Relaxed structures: P-3m1 CaZn2P2(10-11) on Fm-3m Xe(111)

4 cells of CaZn2P2(10-11) on 7 of Xe(111), with [11-2-3] along [1-21]; the film is strained by −2.1% and −5.0% in the plane and +1.9% along its normal. The learned potential PET-MAD placed the film on the substrate, for up to three pairs of terminations. DFT then relaxed up to 6 Å on each side of the interface, with the rest of the substrate held and the rest of the film rigid, and the same atoms of each slab alone.

The interface (32 Ca, 64 P, 42 Xe and 64 Zn atoms), relaxed in r2SCAN+rVV10:
202
Lattice="0 7.4966 0 -15.1486 -3.7483 0 0 0 57.6" pbc="T T F"
Xe -12.993 -2.508 6.616
Xe -10.829 1.24 6.616
Xe -6.501 1.241 6.616
Xe -2.173 1.241 6.616
Xe -8.665 4.989 6.616
Xe -4.337 4.989 6.616
Xe -0.009 4.989 6.616
Xe -10.832 -1.25 10.229
Xe -6.504 -1.25 10.229
Xe -12.997 2.498 10.229
Xe -8.668 2.498 10.229
Xe -4.34 2.498 10.229
Xe -0.012 2.498 10.229
Xe -2.176 6.246 10.229
Xe -12.984 0 13.839
Xe -8.656 0 13.839
Xe -4.328 0 13.839
Xe 0 0 13.839
Xe -10.82 3.748 13.839
Xe -6.492 3.748 13.839
Xe -2.164 3.748 13.839
Xe -12.984 -2.499 17.373
Xe -10.82 1.249 17.373
Xe -6.492 1.249 17.373
Xe -2.164 1.249 17.373
Xe -8.656 4.998 17.373
Xe -4.328 4.998 17.373
Xe 0 4.998 17.373
Xe -6.487 -1.276 20.918
Xe -2.125 6.219 20.927
Xe -10.834 -1.266 20.965
Xe -12.953 2.495 20.991
Xe -8.668 2.531 20.968
Xe -4.35 2.51 20.965
Xe -0.003 2.473 20.98
Xe -4.303 -0.057 24.346
Xe -8.628 0.081 24.36
Xe -12.97 -0.018 24.493
Xe -15.123 3.619 24.571
Xe -2.219 3.648 24.597
Xe -10.853 3.752 24.822
Xe -6.571 3.795 24.789
Zn -11.819 -0.441 27.88
Zn -8.035 0.495 27.876
Zn -4.25 1.435 27.885
Zn -0.459 2.374 27.889
P -13.424 -2.054 28.099
P -9.636 -1.121 28.103
P -5.85 -0.182 28.092
P -2.065 0.76 28.091
Ca -14.815 3.064 28.415
Ca -11.028 3.998 28.417
Ca -7.239 4.934 28.417
Ca -3.452 5.877 28.436
P -12.419 1.624 28.643
P -8.631 2.558 28.641
P -4.84 3.498 28.652
P -1.054 4.437 28.655
Zn -14.041 0.133 29.516
Zn -10.257 1.069 29.513
Zn -6.473 2.007 29.513
Zn -2.682 2.943 29.517
Zn -13.328 -2.362 30.529
Zn -9.544 -1.426 30.531
Zn -5.758 -0.486 30.528
Zn -1.967 0.453 30.529
P -14.944 3.576 31.301
P -11.157 4.511 31.304
P -7.369 5.449 31.302
P -3.583 6.39 31.303
Ca -12.542 2.092 31.584
Ca -8.756 3.029 31.584
Ca -4.968 3.967 31.587
Ca -1.179 4.905 31.588
P -10.138 0.594 31.85
P -6.351 1.531 31.849
P -13.924 -0.343 31.852
P -2.562 2.469 31.852
Zn -11.755 -0.963 32.578
Zn -7.969 -0.026 32.577
Zn -4.182 0.913 32.578
Zn -0.393 1.849 32.578
Zn -14.85 3.206 33.716
Zn -11.063 4.143 33.716
Zn -7.275 5.08 33.716
Zn -3.488 6.018 33.716
P -12.676 2.592 34.463
P -8.888 3.529 34.463
P -5.101 4.466 34.463
P -1.314 5.403 34.463
Ca -14.059 0.171 34.717
Ca -10.272 1.108 34.717
Ca -6.484 2.045 34.717
Ca -2.697 2.982 34.717
P -11.655 -1.313 34.972
P -7.868 -0.376 34.972
P -4.081 0.561 34.972
P -0.293 1.499 34.972
Zn -13.268 -2.863 35.719
Zn -9.481 -1.926 35.719
Zn -5.694 -0.989 35.719
Zn -1.907 -0.052 35.719
Zn -12.565 2.221 36.864
Zn -8.777 3.158 36.864
Zn -4.99 4.095 36.864
Zn -1.203 5.032 36.864
P -14.177 0.67 37.611
P -10.39 1.607 37.611
P -6.603 2.544 37.611
P -2.816 3.481 37.611
Ca -11.774 -0.814 37.865
Ca -7.987 0.123 37.865
Ca -4.199 1.06 37.865
Ca -0.412 1.997 37.865
P -13.157 -3.235 38.12
P -9.37 -2.298 38.12
P -5.582 -1.361 38.12
P -1.795 -0.424 38.12
Zn -14.77 2.712 38.867
Zn -10.983 3.649 38.867
Zn -7.196 4.586 38.867
Zn -3.408 5.523 38.867
Zn -14.067 0.299 40.013
Zn -10.279 1.236 40.013
Zn -6.492 2.173 40.013
Zn -2.705 3.11 40.013
P -11.892 -0.315 40.759
P -8.105 0.622 40.759
P -4.318 1.559 40.759
P -0.531 2.496 40.759
Ca -13.276 -2.736 41.014
Ca -9.488 -1.799 41.014
Ca -5.701 -0.862 41.014
Ca -1.914 0.075 41.014
P -14.659 2.34 41.268
P -10.872 3.277 41.268
P -7.085 4.214 41.268
P -3.297 5.151 41.268
Zn -12.485 1.727 42.016
Zn -8.698 2.664 42.016
Zn -4.91 3.601 42.016
Zn -1.123 4.538 42.016
Zn -11.781 -0.686 43.161
Zn -7.994 0.251 43.161
Zn -4.207 1.188 43.161
Zn -0.42 2.125 43.161
P -13.394 -2.238 43.907
P -9.607 -1.301 43.907
P -5.82 -0.363 43.907
P -2.033 0.574 43.907
Ca -14.777 2.838 44.162
Ca -10.99 3.775 44.162
Ca -7.203 4.712 44.162
Ca -3.416 5.649 44.162
P -12.374 1.355 44.417
P -8.586 2.292 44.417
P -4.799 3.229 44.417
P -1.012 4.166 44.417
Zn -13.987 -0.196 45.164
Zn -10.199 0.742 45.164
Zn -6.412 1.679 45.164
Zn -2.625 2.616 45.164
Zn -13.283 -2.608 46.309
Zn -9.496 -1.671 46.309
Zn -5.709 -0.734 46.309
Zn -1.922 0.203 46.309
P -14.905 3.331 47.011
P -11.118 4.268 47.011
P -7.33 5.205 47.011
P -3.543 6.142 47.011
Ca -12.505 1.842 47.289
Ca -8.717 2.779 47.289
Ca -4.93 3.716 47.289
Ca -1.143 4.653 47.289
P -13.89 -0.582 47.568
P -10.103 0.355 47.568
P -6.316 1.292 47.568
P -2.529 2.229 47.568
Zn -11.713 -1.21 48.328
Zn -7.926 -0.273 48.328
Zn -4.139 0.665 48.328
Zn -0.352 1.601 48.328
Zn -14.796 2.876 49.35
Zn -11.009 3.813 49.35
Zn -7.221 4.75 49.35
Zn -3.434 5.687 49.35
P -12.632 2.312 50.206
P -8.845 3.249 50.206
P -5.058 4.186 50.206
P -1.271 5.123 50.206
Ca -14.025 -0.057 50.441
Ca -10.238 0.88 50.441
Ca -6.451 1.817 50.441
Ca -2.664 2.754 50.441
P -11.621 -1.521 50.768
P -7.834 -0.584 50.768
P -4.047 0.354 50.768
P -0.26 1.291 50.768
Zn -13.226 -3.124 50.989
Zn -9.439 -2.187 50.989
Zn -5.651 -1.25 50.989
Zn -1.864 -0.313 50.989

The strained slab of P-3m1 CaZn2P2(10-11) alone (32 Ca, 64 P and 64 Zn atoms), relaxed in r2SCAN+rVV10:
160
Lattice="0 7.4966 0 -15.1486 -3.7483 0 0 0 38.4" pbc="T T F"
Zn -11.826 -0.445 7.651
Zn -8.038 0.492 7.651
Zn -4.251 1.429 7.651
Zn -0.464 2.366 7.651
P -13.427 -2.061 7.852
P -9.64 -1.124 7.852
P -5.853 -0.187 7.852
P -2.066 0.75 7.852
Ca -14.819 3.058 8.193
Ca -11.032 3.996 8.193
Ca -7.245 4.933 8.193
Ca -3.458 5.87 8.193
P -12.423 1.618 8.414
P -8.636 2.555 8.414
P -4.849 3.493 8.414
P -1.062 4.43 8.414
Zn -14.049 0.125 9.276
Zn -10.262 1.062 9.276
Zn -6.474 1.999 9.276
Zn -2.687 2.936 9.276
Zn -13.332 -2.364 10.29
Zn -9.545 -1.427 10.29
Zn -5.758 -0.49 10.29
Zn -1.97 0.447 10.29
P -14.947 3.572 11.064
P -11.159 4.51 11.063
P -7.372 5.447 11.064
P -3.585 6.384 11.064
Ca -12.546 2.088 11.346
Ca -8.759 3.025 11.346
Ca -4.971 3.962 11.346
Ca -1.184 4.899 11.346
P -13.929 -0.348 11.611
P -10.142 0.589 11.611
P -6.354 1.526 11.611
P -2.567 2.464 11.611
Zn -11.76 -0.965 12.338
Zn -7.973 -0.028 12.338
Zn -4.186 0.909 12.338
Zn -0.399 1.846 12.338
Zn -14.856 3.203 13.474
Zn -11.069 4.14 13.474
Zn -7.282 5.077 13.474
Zn -3.494 6.014 13.474
P -12.682 2.588 14.22
P -8.895 3.525 14.22
P -5.107 4.462 14.22
P -1.32 5.399 14.22
Ca -14.065 0.167 14.475
Ca -10.278 1.104 14.475
Ca -6.491 2.041 14.475
Ca -2.704 2.978 14.475
P -11.661 -1.316 14.729
P -7.874 -0.379 14.729
P -4.087 0.558 14.729
P -0.3 1.495 14.729
Zn -13.274 -2.866 15.476
Zn -9.487 -1.929 15.476
Zn -5.7 -0.992 15.476
Zn -1.913 -0.055 15.476
Zn -12.571 2.218 16.622
Zn -8.784 3.155 16.622
Zn -4.996 4.092 16.622
Zn -1.209 5.029 16.622
P -14.184 0.666 17.369
P -10.396 1.603 17.369
P -6.609 2.54 17.369
P -2.822 3.477 17.369
Ca -11.78 -0.818 17.623
Ca -7.993 0.119 17.623
Ca -4.205 1.056 17.623
Ca -0.418 1.993 17.623
P -13.163 -3.239 17.878
P -9.376 -2.301 17.878
P -5.589 -1.364 17.878
P -1.801 -0.427 17.878
Zn -14.776 2.708 18.625
Zn -10.989 3.645 18.625
Zn -7.202 4.582 18.625
Zn -3.415 5.519 18.625
Zn -14.073 0.296 19.77
Zn -10.285 1.233 19.77
Zn -6.498 2.17 19.77
Zn -2.711 3.107 19.77
P -11.898 -0.319 20.517
P -8.111 0.618 20.517
P -4.324 1.555 20.517
P -0.537 2.492 20.517
Ca -13.282 -2.74 20.771
Ca -9.495 -1.803 20.771
Ca -5.707 -0.866 20.771
Ca -1.92 0.071 20.771
P -14.665 2.336 21.026
P -10.878 3.273 21.026
P -7.091 4.21 21.026
P -3.303 5.147 21.026
Zn -12.491 1.723 21.773
Zn -8.704 2.66 21.773
Zn -4.917 3.597 21.773
Zn -1.129 4.534 21.773
Zn -11.787 -0.689 22.919
Zn -8 0.248 22.919
Zn -4.213 1.185 22.919
Zn -0.426 2.122 22.919
P -13.4 -2.241 23.665
P -9.613 -1.304 23.665
P -5.826 -0.367 23.665
P -2.039 0.57 23.665
Ca -14.784 2.834 23.919
Ca -10.996 3.772 23.919
Ca -7.209 4.709 23.919
Ca -3.422 5.646 23.919
P -12.38 1.351 24.174
P -8.592 2.288 24.174
P -4.805 3.225 24.174
P -1.018 4.162 24.174
Zn -13.993 -0.199 24.921
Zn -10.206 0.738 24.921
Zn -6.418 1.675 24.921
Zn -2.631 2.612 24.921
Zn -13.289 -2.612 26.067
Zn -9.502 -1.675 26.067
Zn -5.715 -0.737 26.067
Zn -1.928 0.2 26.067
P -14.911 3.328 26.768
P -11.124 4.265 26.768
P -7.336 5.202 26.768
P -3.549 6.139 26.768
Ca -12.511 1.839 27.046
Ca -8.724 2.776 27.046
Ca -4.936 3.713 27.046
Ca -1.149 4.65 27.046
P -13.896 -0.586 27.325
P -10.109 0.351 27.325
P -6.322 1.288 27.325
P -2.535 2.225 27.325
Zn -11.719 -1.213 28.086
Zn -7.932 -0.276 28.086
Zn -4.145 0.661 28.086
Zn -0.358 1.598 28.086
Zn -14.802 2.872 29.108
Zn -11.015 3.81 29.108
Zn -7.228 4.747 29.108
Zn -3.441 5.684 29.108
P -12.639 2.308 29.963
P -8.851 3.245 29.963
P -5.064 4.182 29.963
P -1.277 5.119 29.963
Ca -14.031 -0.061 30.198
Ca -10.244 0.876 30.198
Ca -6.457 1.813 30.198
Ca -2.67 2.75 30.198
P -11.627 -1.524 30.526
P -7.84 -0.587 30.526
P -4.053 0.35 30.526
P -0.266 1.287 30.526
Zn -13.232 -3.128 30.747
Zn -9.445 -2.191 30.747
Zn -5.658 -1.254 30.747
Zn -1.87 -0.317 30.747
